Relaxed surfaces of Y4N3 (R-3m)

Miller indices refer to the conventional cell with roughly a = 3.5 Å, c = 34.5 Å. A slab's termination, or an adsorbate's site, needn't be the most stable one. Unless it was free, the lattice is the bulk crystal's, which may come from another functional.

A (01-18) slab with Y2 beyond the crystal's formula (N12Y18), relaxed in r2SCAN:
30
Lattice="3.488 0 0 0 14.0651 0 0 0 27.7012" pbc="T T F"
Y 1.744 5.414 7.848
N 0 6.997 7.823
Y 1.744 8.641 7.793
N 1.744 8.838 10.098
Y 0 10.51 10.072
N 1.744 5.258 10.158
Y 0 7.1 10.225
Y 0 3.689 10.282
Y 1.744 8.865 12.537
N 0 10.669 12.523
Y 1.744 12.305 12.465
N 0 3.562 12.604
N 0 7.121 12.628
Y 1.744 5.412 12.684
Y 1.744 1.965 12.831
Y 0 10.596 14.87
Y 0 7.148 15.017
N 1.744 5.439 15.073
N 1.744 8.999 15.097
Y 0 0.256 15.236
N 1.744 1.892 15.178
Y 0 3.696 15.165
Y 1.744 8.872 17.419
Y 1.744 5.461 17.476
N 0 7.302 17.543
Y 1.744 2.051 17.629
N 0 3.723 17.604
Y 0 3.919 19.909
N 1.744 5.563 19.878
Y 0 7.146 19.853

A (01-18) slab with NY2 beyond the crystal's formula (N13Y18), relaxed in r2SCAN:
31
Lattice="3.488 0 0 0 14.0651 0 0 0 25.2986" pbc="T T F"
Y 0 10.3 7.679
Y 0 3.813 7.841
N 1.744 5.302 7.849
N 1.744 8.786 7.774
Y 0 7.071 7.879
Y 1.744 12.286 9.921
N 0 10.665 10.021
N 0 3.565 10.142
N 0 7.11 10.181
Y 1.744 8.856 10.188
Y 1.744 1.97 10.303
Y 1.744 5.414 10.269
Y 0 10.603 12.525
N 1.744 1.878 12.648
N 1.744 5.415 12.649
Y 0 7.148 12.608
Y 0 3.683 12.691
N 1.744 8.953 12.65
Y 0 0.228 12.773
Y 1.744 5.417 15.03
Y 1.744 8.861 14.996
Y 1.744 1.975 15.111
N 0 3.72 15.117
N 0 7.265 15.157
N 0 0.166 15.278
Y 1.744 12.61 15.377
Y 0 3.76 17.42
N 1.744 5.529 17.449
N 1.744 2.045 17.524
Y 0 7.018 17.457
Y 0 0.531 17.62

A (01-18) slab with NY2 beyond the crystal's formula (N28Y38), relaxed in r2SCAN:
66
Lattice="3.488 0 0 0 28.1302 0 0 0 27.7749" pbc="T T F"
Y 0 10.342 7.728
Y 0 3.84 7.768
N 1.744 5.334 7.807
N 1.744 8.824 7.79
Y 0 7.1 7.864
Y 1.744 12.289 10.023
Y 1.744 26.227 9.95
N 0 3.544 10.071
N 0 10.641 10.077
Y 1.744 1.949 10.192
Y 1.744 5.4 10.227
N 0 7.095 10.169
Y 1.744 8.839 10.195
N 0 24.767 10.219
Y 1.744 16.251 10.296
N 0 17.746 10.339
N 0 21.247 10.333
Y 1.744 22.858 10.304
Y 1.744 19.56 10.382
Y 0 10.54 12.523
N 1.744 1.847 12.564
Y 0 3.652 12.622
N 1.744 5.377 12.617
Y 0 7.098 12.603
N 1.744 15.997 12.631
Y 0 24.639 12.56
Y 0 0.232 12.656
N 1.744 8.923 12.668
Y 0 14.413 12.73
N 1.744 19.514 12.697
Y 0 21.238 12.742
N 1.744 23.023 12.651
Y 0 17.826 12.76
Y 1.744 1.928 15.033
Y 1.744 5.34 15.015
Y 1.744 8.752 15.045
N 0 0.143 15.124
N 0 3.652 15.078
N 0 7.169 15.143
N 0 14.243 15.107
Y 1.744 22.934 15.119
Y 1.744 16.068 15.172
N 0 17.789 15.158
Y 1.744 19.514 15.153
N 0 21.319 15.21
Y 1.744 26.657 15.215
Y 1.744 12.626 15.252
N 1.744 1.919 17.442
Y 0 3.605 17.393
N 1.744 5.42 17.436
Y 0 0.307 17.471
Y 0 6.915 17.479
Y 0 17.766 17.548
Y 0 14.327 17.58
N 1.744 16.071 17.606
Y 0 21.217 17.583
N 1.744 26.529 17.556
N 1.744 12.525 17.698
N 1.744 19.621 17.704
Y 0 10.877 17.752
Y 0 25.069 17.825
Y 1.744 16.066 19.911
Y 1.744 12.824 20.047
N 0 14.342 19.985
N 0 17.832 19.968
Y 1.744 19.326 20.007
